Relaxed structures: MgAg2GeS4

In MgAg2GeS4, every Ge atom was replaced by Si, Ti or Sn. Each began in the structure of MgAg2GeS4, and the atoms and the lattice relaxed within its symmetry.

MgAg2GeS4 (I-42m), relaxed in r2SCAN (our DFT code):
{"group": "I-42m", "cell": {"a": 5.525, "c": 11.74}, "sites": [["Ag", "4d", 0, 0.5, 0.25], ["Ge", "2b", 0, 0, 0.5], ["Mg", "2a", 0, 0, 0], ["S", "8i", 0.2312, 0.2312, 0.612]]}

MgAg2GeS4 (I-42m), relaxed in vdW-DF3-opt1 (Quantum ESPRESSO):
{"group": "I-42m", "cell": {"a": 5.531, "c": 11.534}, "sites": [["Ag", "4d", 0, 0.5, 0.25], ["Ge", "2b", 0, 0, 0.5], ["Mg", "2a", 0, 0, 0], ["S", "8i", 0.2325, 0.2325, 0.6145]]}

MgAg2GeS4 (I-42m), relaxed in r2SCAN+D3(BJ) (our DFT code):
{"group": "I-42m", "cell": {"a": 5.491, "c": 11.682}, "sites": [["Ag", "4d", 0, 0.5, 0.25], ["Ge", "2b", 0, 0, 0.5], ["Mg", "2a", 0, 0, 0], ["S", "8i", 0.2318, 0.2318, 0.6123]]}

MgAg2GeS4 (I-42m), relaxed in vdW-DF2 (SIESTA):
{"group": "I-42m", "cell": {"a": 5.688, "c": 12.43}, "sites": [["Ag", "4d", 0, 0.5, 0.25], ["Ge", "2b", 0, 0, 0.5], ["Mg", "2a", 0, 0, 0], ["S", "8i", 0.2364, 0.2364, 0.6109]]}

MgAg2SiS4 (I-42m), relaxed in LDA (GPAW):
{"group": "I-42m", "cell": {"a": 5.44, "c": 11.061}, "sites": [["Ag", "4d", 0, 0.5, 0.25], ["Mg", "2a", 0, 0, 0], ["S", "8i", 0.2251, 0.2251, 0.6126], ["Si", "2b", 0, 0, 0.5]]}

MgAg2SiS4 (I-42m), relaxed in vdW-DF3-opt1 (Quantum ESPRESSO):
{"group": "I-42m", "cell": {"a": 5.475, "c": 11.404}, "sites": [["Ag", "4d", 0, 0.5, 0.25], ["Mg", "2a", 0, 0, 0], ["S", "8i", 0.2251, 0.2251, 0.6106], ["Si", "2b", 0, 0, 0.5]]}

MgAg2SiS4 (I-42m), relaxed in vdW-DF2 (SIESTA):
{"group": "I-42m", "cell": {"a": 5.595, "c": 12.298}, "sites": [["Ag", "4d", 0, 0.5, 0.25], ["Mg", "2a", 0, 0, 0], ["S", "8i", 0.226, 0.226, 0.6058], ["Si", "2b", 0, 0, 0.5]]}

MgAg2TiS4 (I-42m), relaxed in PBEsol (our DFT code):
{"group": "I-42m", "cell": {"a": 5.618, "c": 11.13}, "sites": [["Ag", "4d", 0, 0.5, 0.25], ["Mg", "2a", 0, 0, 0], ["S", "8i", 0.2355, 0.2355, 0.6158], ["Ti", "2b", 0, 0, 0.5]]}

MgAg2TiS4 (I-42m), relaxed in LDA (GPAW):
{"group": "I-42m", "cell": {"a": 5.57, "c": 10.936}, "sites": [["Ag", "4d", 0, 0.5, 0.25], ["Mg", "2a", 0, 0, 0], ["S", "8i", 0.2363, 0.2363, 0.6166], ["Ti", "2b", 0, 0, 0.5]]}

MgAg2TiS4 (I-42m), relaxed in vdW-DF3-opt1 (Quantum ESPRESSO):
{"group": "I-42m", "cell": {"a": 5.619, "c": 11.253}, "sites": [["Ag", "4d", 0, 0.5, 0.25], ["Mg", "2a", 0, 0, 0], ["S", "8i", 0.2361, 0.2361, 0.6145], ["Ti", "2b", 0, 0, 0.5]]}

MgAg2TiS4 (I-42m), relaxed in r2SCAN+D3(BJ) (our DFT code):
{"group": "I-42m", "cell": {"a": 5.592, "c": 11.41}, "sites": [["Ag", "4d", 0, 0.5, 0.25], ["Mg", "2a", 0, 0, 0], ["S", "8i", 0.2365, 0.2365, 0.6133], ["Ti", "2b", 0, 0, 0.5]]}

MgAg2TiS4 (I-42m), relaxed in vdW-DF2 (SIESTA):
{"group": "I-42m", "cell": {"a": 5.758, "c": 12.145}, "sites": [["Ag", "4d", 0, 0.5, 0.25], ["Mg", "2a", 0, 0, 0], ["S", "8i", 0.2357, 0.2357, 0.6086], ["Ti", "2b", 0, 0, 0.5]]}

MgAg2SnS4 (I-42m), relaxed in LDA (GPAW):
{"group": "I-42m", "cell": {"a": 5.608, "c": 11.429}, "sites": [["Ag", "4d", 0, 0.5, 0.25], ["Mg", "2a", 0, 0, 0], ["S", "8i", 0.2471, 0.2471, 0.6222], ["Sn", "2b", 0, 0, 0.5]]}

MgAg2SnS4 (I-42m), relaxed in vdW-DF3-opt1 (Quantum ESPRESSO):
{"group": "I-42m", "cell": {"a": 5.661, "c": 11.749}, "sites": [["Ag", "4d", 0, 0.5, 0.25], ["Mg", "2a", 0, 0, 0], ["S", "8i", 0.248, 0.248, 0.6206], ["Sn", "2b", 0, 0, 0.5]]}

MgAg2SnS4 (I-42m), relaxed in r2SCAN+D3(BJ) (our DFT code):
{"group": "I-42m", "cell": {"a": 5.621, "c": 11.89}, "sites": [["Ag", "4d", 0, 0.5, 0.25], ["Mg", "2a", 0, 0, 0], ["S", "8i", 0.2468, 0.2468, 0.618], ["Sn", "2b", 0, 0, 0.5]]}

MgAg2SnS4 (I-42m), relaxed in vdW-DF2 (SIESTA):
{"group": "I-42m", "cell": {"a": 5.837, "c": 12.57}, "sites": [["Ag", "4d", 0, 0.5, 0.25], ["Mg", "2a", 0, 0, 0], ["S", "8i", 0.2489, 0.2489, 0.1163], ["Sn", "2b", 0, 0, 0.5]]}

MgAg2SiS4 (I-42m), held on the lattice of MgAg2GeS4, relaxed in r2SCAN (our DFT code):
{"group": "I-42m", "cell": {"a": 5.524, "c": 11.741}, "sites": [["Ag", "4d", 0, 0.5, 0.25], ["Mg", "2a", 0, 0, 0], ["S", "8i", 0.2226, 0.2226, 0.6077], ["Si", "2b", 0, 0, 0.5]]}

MgAg2SiS4 (I-42m), held on the lattice of MgAg2GeS4, relaxed in PBEsol (our DFT code):
{"group": "I-42m", "cell": {"a": 5.539, "c": 11.382}, "sites": [["Ag", "4d", 0, 0.5, 0.25], ["Mg", "2a", 0, 0, 0], ["S", "8i", 0.2229, 0.2229, 0.6112], ["Si", "2b", 0, 0, 0.5]]}

MgAg2SiS4 (I-42m), held on the lattice of MgAg2GeS4, relaxed in LDA (GPAW):
{"group": "I-42m", "cell": {"a": 5.496, "c": 11.2}, "sites": [["Ag", "4d", 0, 0.5, 0.25], ["Mg", "2a", 0, 0, 0], ["S", "8i", 0.224, 0.224, 0.6123], ["Si", "2b", 0, 0, 0.5]]}

MgAg2SiS4 (I-42m), held on the lattice of MgAg2GeS4, relaxed in vdW-DF3-opt1 (Quantum ESPRESSO):
{"group": "I-42m", "cell": {"a": 5.531, "c": 11.533}, "sites": [["Ag", "4d", 0, 0.5, 0.25], ["Mg", "2a", 0, 0, 0], ["S", "8i", 0.2241, 0.2241, 0.6102], ["Si", "2b", 0, 0, 0.5]]}

MgAg2SiS4 (I-42m), held on the lattice of MgAg2GeS4, relaxed in r2SCAN+D3(BJ) (our DFT code):
{"group": "I-42m", "cell": {"a": 5.491, "c": 11.682}, "sites": [["Ag", "4d", 0, 0.5, 0.25], ["Mg", "2a", 0, 0, 0], ["S", "8i", 0.2233, 0.2233, 0.6081], ["Si", "2b", 0, 0, 0.5]]}

MgAg2SiS4 (I-42m), held on the lattice of MgAg2GeS4, relaxed in vdW-DF2 (SIESTA):
{"group": "I-42m", "cell": {"a": 5.688, "c": 12.429}, "sites": [["Ag", "4d", 0, 0.5, 0.25], ["Mg", "2a", 0, 0, 0], ["S", "8i", 0.2248, 0.2248, 0.6051], ["Si", "2b", 0, 0, 0.5]]}
